Relaxed surfaces of Ir4Ge4O5 (P-1)

Miller indices refer to the conventional cell with roughly a = 5.4 Å, b = 5.4 Å, c = 16.5 Å, alpha = 91.1°, beta = 86.1°, gamma = 120.0°. A slab's termination, or an adsorbate's site, needn't be the most stable one. Unless it was free, the lattice is the bulk crystal's, which may come from another functional.

A (001) slab (8 Ge, 8 Ir and 10 O atoms), relaxed in r2SCAN:
26
Lattice="5.4966 0 0 2.7472 4.7578 0 0 0 28.3767" pbc="T T F"
O 2.635 1.144 7.143
O 6.161 3.176 7.143
O 5.39 0.448 7.157
Ge 3.81 0.005 7.742
Ge 1.065 1.593 7.756
O 3.783 0.027 9.478
O 1.055 1.624 9.488
Ge 1.076 1.58 11.231
Ge 6.564 4.747 11.21
Ir 2.461 0.781 13.002
Ir 5.179 0.78 12.99
Ir 6.568 3.183 13.002
Ir 3.818 3.165 13.143
Ir 3.827 0.002 15.234
Ir 2.465 2.387 15.387
Ir 5.183 2.386 15.375
Ir 3.824 4.742 15.375
Ge 1.072 1.587 17.146
Ge 3.828 3.177 17.167
O 1.093 1.543 18.889
O 3.862 3.14 18.899
Ge 1.083 1.574 20.621
Ge 3.835 3.162 20.635
O 5.01 2.023 21.234
O 2.255 2.719 21.22
O 4.231 4.749 21.234

A (001) slab with H added as an adsorbate (24 Ge, 1 H, 24 Ir and 30 O atoms), relaxed in r2SCAN with the first 39 atoms held:
79
Lattice="-0.0021 9.5157 0 -8.2438 -4.7578 0 0 0 28.3767" pbc="T T F"
O -7.58 -1.582 5.893
O -5.604 0.448 5.907
O -0.107 0.448 5.907
O -2.862 1.144 5.893
O -4.833 3.176 5.893
O -2.857 5.206 5.907
O -5.612 5.902 5.893
O -0.115 5.902 5.893
O -2.085 7.933 5.893
Ge -7.179 -3.165 6.506
Ge -7.184 0.005 6.492
Ge -1.688 0.005 6.492
Ge -4.432 1.593 6.506
Ge -4.437 4.763 6.492
Ge -1.685 6.35 6.506
O -7.189 -3.134 8.238
O -7.211 0.027 8.228
O -1.714 0.027 8.228
O -4.442 1.624 8.238
O -4.463 4.785 8.228
O -1.694 6.382 8.238
Ge -7.168 -3.178 9.981
Ge -7.177 -0.01 9.96
Ge -1.68 -0.01 9.96
Ge -4.42 1.58 9.981
Ge -4.43 4.748 9.96
Ge -1.673 6.338 9.981
Ir -5.814 0.78 11.74
Ir -0.317 0.78 11.74
Ir -3.067 5.538 11.74
Ir -7.172 -1.575 11.752
Ir -3.035 0.781 11.752
Ir -4.425 3.183 11.752
Ir -5.785 5.539 11.752
Ir -0.288 5.539 11.752
Ir -1.678 7.941 11.752
Ir -4.426 -1.592 11.893
Ir -7.175 3.165 11.893
Ir -1.679 3.165 11.893
Ir -7.166 -0.001 13.974
Ir -1.67 -0.002 14.012
Ir -4.419 4.757 13.974
Ir -5.781 -2.375 14.121
Ir -4.439 -0.019 14.113
Ir -5.807 2.381 14.112
Ir -3.042 2.4 14.12
Ir -0.303 2.398 14.109
Ir -7.152 4.74 14.112
Ir -1.674 4.741 14.114
Ir -3.069 7.124 14.111
Ir -0.276 7.127 14.12
H -1.674 -0.001 15.584
Ge -7.168 -3.172 15.882
Ge -4.409 -1.587 15.901
Ge -4.422 1.584 15.883
Ge -7.165 3.175 15.901
Ge -1.667 3.167 15.9
Ge -1.671 6.341 15.883
O -7.201 -3.21 17.624
O -4.472 -1.607 17.632
O -4.412 1.573 17.625
O -7.16 3.117 17.632
O -1.67 3.191 17.633
O -1.713 6.356 17.624
Ge -7.172 -3.179 19.355
Ge -4.426 -1.594 19.367
Ge -4.421 1.58 19.357
Ge -7.168 3.161 19.367
Ge -1.674 3.169 19.368
Ge -1.678 6.341 19.356
O -6.002 -2.041 19.965
O -4.02 -0.007 19.96
O -5.992 2.024 19.97
O -0.501 2.026 19.964
O -3.249 2.721 19.961
O -6.769 4.75 19.959
O -1.273 4.757 19.965
O -3.251 6.785 19.966
O -0.503 7.479 19.959

A (001) slab with H added as an adsorbate (24 Ge, 1 H, 24 Ir and 30 O atoms), relaxed in r2SCAN with the first 39 atoms held:
79
Lattice="-0.0021 9.5157 0 -8.2438 -4.7578 0 0 0 28.3767" pbc="T T F"
O -7.58 -1.582 5.893
O -5.604 0.448 5.907
O -0.107 0.448 5.907
O -2.862 1.144 5.893
O -4.833 3.176 5.893
O -2.857 5.206 5.907
O -5.612 5.902 5.893
O -0.115 5.902 5.893
O -2.085 7.933 5.893
Ge -7.179 -3.165 6.506
Ge -7.184 0.005 6.492
Ge -1.688 0.005 6.492
Ge -4.432 1.593 6.506
Ge -4.437 4.763 6.492
Ge -1.685 6.35 6.506
O -7.189 -3.134 8.238
O -7.211 0.027 8.228
O -1.714 0.027 8.228
O -4.442 1.624 8.238
O -4.463 4.785 8.228
O -1.694 6.382 8.238
Ge -7.168 -3.178 9.981
Ge -7.177 -0.01 9.96
Ge -1.68 -0.01 9.96
Ge -4.42 1.58 9.981
Ge -4.43 4.748 9.96
Ge -1.673 6.338 9.981
Ir -5.814 0.78 11.74
Ir -0.317 0.78 11.74
Ir -3.067 5.538 11.74
Ir -7.172 -1.575 11.752
Ir -3.035 0.781 11.752
Ir -4.425 3.183 11.752
Ir -5.785 5.539 11.752
Ir -0.288 5.539 11.752
Ir -1.678 7.941 11.752
Ir -4.426 -1.592 11.893
Ir -7.175 3.165 11.893
Ir -1.679 3.165 11.893
Ir -7.186 0.009 13.988
Ir -1.675 0.015 13.978
Ir -1.683 4.747 13.97
Ir -4.406 4.766 13.989
Ir -5.764 -2.343 14.096
Ir -4.439 0.023 14.09
Ir -5.838 2.417 14.097
Ir -7.159 4.776 14.096
Ir -3.027 7.148 14.123
Ir -0.323 7.152 14.139
Ir -2.998 2.448 14.201
Ir -0.353 2.452 14.195
Ge -7.091 -3.122 15.873
Ge -4.356 -1.543 15.89
Ge -4.51 1.634 15.874
Ge -7.232 3.219 15.906
Ge -1.674 6.12 15.893
Ge -1.675 2.165 16.187
H -1.675 0.906 17.082
O -1.669 3.484 17.44
O -6.958 -3.213 17.602
O -4.491 -1.479 17.61
O -4.564 1.54 17.607
O -7.079 3.242 17.631
O -1.668 6.649 17.566
Ge -1.677 3.275 19.174
Ge -7.15 -3.109 19.324
Ge -4.428 -1.511 19.348
Ge -4.442 1.648 19.334
Ge -1.675 6.43 19.294
Ge -7.169 3.246 19.372
O -0.526 2.1 19.767
O -3.239 2.81 19.809
O -1.273 4.833 19.85
O -3.253 6.853 19.912
O -0.501 7.544 19.948
O -6.001 -1.959 19.958
O -4.024 0.073 19.957
O -5.983 2.127 19.992
O -6.809 4.834 19.992

A (001) slab with O2H added as an adsorbate (24 Ge, 1 H, 24 Ir and 32 O atoms), relaxed in r2SCAN with the first 39 atoms held:
81
Lattice="-0.0021 9.5157 0 -8.2438 -4.7578 0 0 0 28.3767" pbc="T T F"
O -7.58 -1.582 5.893
O -5.604 0.448 5.907
O -0.107 0.448 5.907
O -2.862 1.144 5.893
O -4.833 3.176 5.893
O -2.857 5.206 5.907
O -5.612 5.902 5.893
O -0.115 5.902 5.893
O -2.085 7.933 5.893
Ge -7.179 -3.165 6.506
Ge -7.184 0.005 6.492
Ge -1.688 0.005 6.492
Ge -4.432 1.593 6.506
Ge -4.437 4.763 6.492
Ge -1.685 6.35 6.506
O -7.189 -3.134 8.238
O -7.211 0.027 8.228
O -1.714 0.027 8.228
O -4.442 1.624 8.238
O -4.463 4.785 8.228
O -1.694 6.382 8.238
Ge -7.168 -3.178 9.981
Ge -7.177 -0.01 9.96
Ge -1.68 -0.01 9.96
Ge -4.42 1.58 9.981
Ge -4.43 4.748 9.96
Ge -1.673 6.338 9.981
Ir -5.814 0.78 11.74
Ir -0.317 0.78 11.74
Ir -3.067 5.538 11.74
Ir -7.172 -1.575 11.752
Ir -3.035 0.781 11.752
Ir -4.425 3.183 11.752
Ir -5.785 5.539 11.752
Ir -0.288 5.539 11.752
Ir -1.678 7.941 11.752
Ir -4.426 -1.592 11.893
Ir -7.175 3.165 11.893
Ir -1.679 3.165 11.893
Ir -7.151 -0.001 13.986
Ir -1.658 -0.028 13.98
Ir -5.805 2.359 13.976
Ir -4.412 4.728 13.985
Ir -5.745 -2.387 14.094
Ir -4.397 -0.005 14.133
Ir -3.045 2.343 14.127
Ir -0.28 2.367 14.084
Ir -1.656 4.692 14.105
Ir -3.03 7.104 14.101
Ir -7.112 4.671 14.207
Ir -0.228 7.131 14.218
Ge -7.114 -3.128 15.869
Ge -4.382 -1.588 15.9
Ge -4.603 1.677 15.897
Ge -1.665 3.046 15.902
Ge -1.684 6.213 15.895
Ge -7.826 3.542 16.182
O -1.662 0.414 17.241
H -2.4 -0.194 17.436
O -6.795 2.858 17.475
O -6.832 -2.788 17.554
O -4.035 -1.496 17.615
O -4.14 1.491 17.577
O -1.536 3.415 17.586
O -1.556 6.341 17.62
O -0.511 9.131 17.558
Ge -7.02 -3.19 19.243
Ge -7.031 3.097 19.204
Ge -4.289 1.547 19.317
Ge -1.539 3.136 19.309
Ge -4.269 -1.622 19.361
Ge -1.528 6.287 19.358
O -6.585 4.713 19.704
O -0.357 1.974 19.842
O -5.832 -2.107 19.944
O -5.846 2.019 19.912
O -3.1 2.676 19.912
O -0.306 7.39 19.925
O -3.904 -0.029 19.963
O -1.147 4.702 19.973
O -3.092 6.763 19.968

A (001) slab with O2H added as an adsorbate (24 Ge, 1 H, 24 Ir and 32 O atoms), relaxed in r2SCAN with the first 39 atoms held:
81
Lattice="-0.0021 9.5157 0 -8.2438 -4.7578 0 0 0 28.3767" pbc="T T F"
O -7.58 -1.582 5.893
O -5.604 0.448 5.907
O -0.107 0.448 5.907
O -2.862 1.144 5.893
O -4.833 3.176 5.893
O -2.857 5.206 5.907
O -5.612 5.902 5.893
O -0.115 5.902 5.893
O -2.085 7.933 5.893
Ge -7.179 -3.165 6.506
Ge -7.184 0.005 6.492
Ge -1.688 0.005 6.492
Ge -4.432 1.593 6.506
Ge -4.437 4.763 6.492
Ge -1.685 6.35 6.506
O -7.189 -3.134 8.238
O -7.211 0.027 8.228
O -1.714 0.027 8.228
O -4.442 1.624 8.238
O -4.463 4.785 8.228
O -1.694 6.382 8.238
Ge -7.168 -3.178 9.981
Ge -7.177 -0.01 9.96
Ge -1.68 -0.01 9.96
Ge -4.42 1.58 9.981
Ge -4.43 4.748 9.96
Ge -1.673 6.338 9.981
Ir -5.814 0.78 11.74
Ir -0.317 0.78 11.74
Ir -3.067 5.538 11.74
Ir -7.172 -1.575 11.752
Ir -3.035 0.781 11.752
Ir -4.425 3.183 11.752
Ir -5.785 5.539 11.752
Ir -0.288 5.539 11.752
Ir -1.678 7.941 11.752
Ir -4.426 -1.592 11.893
Ir -7.175 3.165 11.893
Ir -1.679 3.165 11.893
Ir -7.152 0.004 13.983
Ir -1.647 -0.011 13.978
Ir -5.771 2.359 13.97
Ir -4.42 4.747 13.98
Ir -5.779 -2.374 14.115
Ir -3.078 2.418 14.146
Ir -0.293 2.369 14.075
Ir -7.171 4.724 14.148
Ir -1.666 4.749 14.095
Ir -3.048 7.123 14.076
Ir -4.437 0.001 14.173
Ir -0.274 7.149 14.156
Ge -7.154 -3.188 15.891
Ge -4.371 -1.656 15.906
Ge -6.981 3.06 15.916
Ge -1.599 3.181 15.886
Ge -1.655 6.324 15.896
Ge -3.924 1.316 16.081
H -1.33 -0.455 17.27
O -2.616 0.947 17.392
O -5.039 1.868 17.383
O -2.284 -0.457 17.477
O -7.616 3.313 17.549
O -7.539 -3.188 17.586
O -4.876 -1.787 17.562
O -1.524 3.581 17.568
O -1.987 6.402 17.602
Ge -4.64 1.678 19.097
Ge -7.363 -3.11 19.322
Ge -4.618 -1.542 19.277
Ge -7.367 3.235 19.293
Ge -1.817 3.256 19.263
Ge -1.865 6.404 19.345
O -3.458 2.837 19.644
O -4.254 0.096 19.712
O -6.163 2.118 19.846
O -6.186 -1.975 19.921
O -0.692 2.107 19.928
O -6.953 4.816 19.903
O -3.426 6.905 19.945
O -0.667 7.516 19.943
O -1.517 4.822 19.985

A (001) slab (24 Ge, 24 Ir and 30 O atoms), relaxed in r2SCAN with the first 39 atoms held:
78
Lattice="-0.0021 9.5157 0 -8.2438 -4.7578 0 0 0 28.3767" pbc="T T F"
O -7.58 -1.582 5.893
O -5.604 0.448 5.907
O -0.107 0.448 5.907
O -2.862 1.144 5.893
O -4.833 3.176 5.893
O -2.857 5.206 5.907
O -5.612 5.902 5.893
O -0.115 5.902 5.893
O -2.085 7.933 5.893
Ge -7.179 -3.165 6.506
Ge -7.184 0.005 6.492
Ge -1.688 0.005 6.492
Ge -4.432 1.593 6.506
Ge -4.437 4.763 6.492
Ge -1.685 6.35 6.506
O -7.189 -3.134 8.238
O -7.211 0.027 8.228
O -1.714 0.027 8.228
O -4.442 1.624 8.238
O -4.463 4.785 8.228
O -1.694 6.382 8.238
Ge -7.168 -3.178 9.981
Ge -7.177 -0.01 9.96
Ge -1.68 -0.01 9.96
Ge -4.42 1.58 9.981
Ge -4.43 4.748 9.96
Ge -1.673 6.338 9.981
Ir -5.814 0.78 11.74
Ir -0.317 0.78 11.74
Ir -3.067 5.538 11.74
Ir -7.172 -1.575 11.752
Ir -3.035 0.781 11.752
Ir -4.425 3.183 11.752
Ir -5.785 5.539 11.752
Ir -0.288 5.539 11.752
Ir -1.678 7.941 11.752
Ir -4.426 -1.592 11.893
Ir -7.175 3.165 11.893
Ir -1.679 3.165 11.893
Ir -7.148 0.013 13.998
Ir -1.656 -0.021 14.012
Ir -5.82 2.367 13.976
Ir -7.105 4.68 14.045
Ir -4.424 4.746 13.994
Ir -5.778 -2.404 14.145
Ir -4.4 0.013 14.124
Ir -3.039 2.346 14.133
Ir -0.274 2.403 14.076
Ir -1.665 4.731 14.093
Ir -3.053 7.102 14.093
Ir -0.206 7.177 14.169
Ge -7.202 -3.208 15.905
Ge -4.386 -1.56 15.908
Ge -4.621 1.711 15.887
Ge -1.678 3.133 15.891
Ge -1.638 6.307 15.88
Ge -0.095 8.692 16.163
O -7.083 3.112 17.32
O -6.895 -2.759 17.574
O -4.199 -1.484 17.625
O -4.142 1.575 17.555
O -1.467 3.106 17.599
O -1.89 6.056 17.584
Ge -7.131 3.198 19.053
Ge -7.088 -3.101 19.278
Ge -4.368 1.624 19.283
Ge -1.604 3.189 19.337
Ge -1.652 6.339 19.292
Ge -4.35 -1.541 19.367
O -5.978 2.077 19.745
O -6.716 4.774 19.697
O -0.466 7.539 19.693
O -0.419 2.051 19.923
O -3.198 2.768 19.899
O -1.214 4.777 19.943
O -5.903 -2.03 19.984
O -4.009 0.06 19.965
O -3.169 6.85 19.979
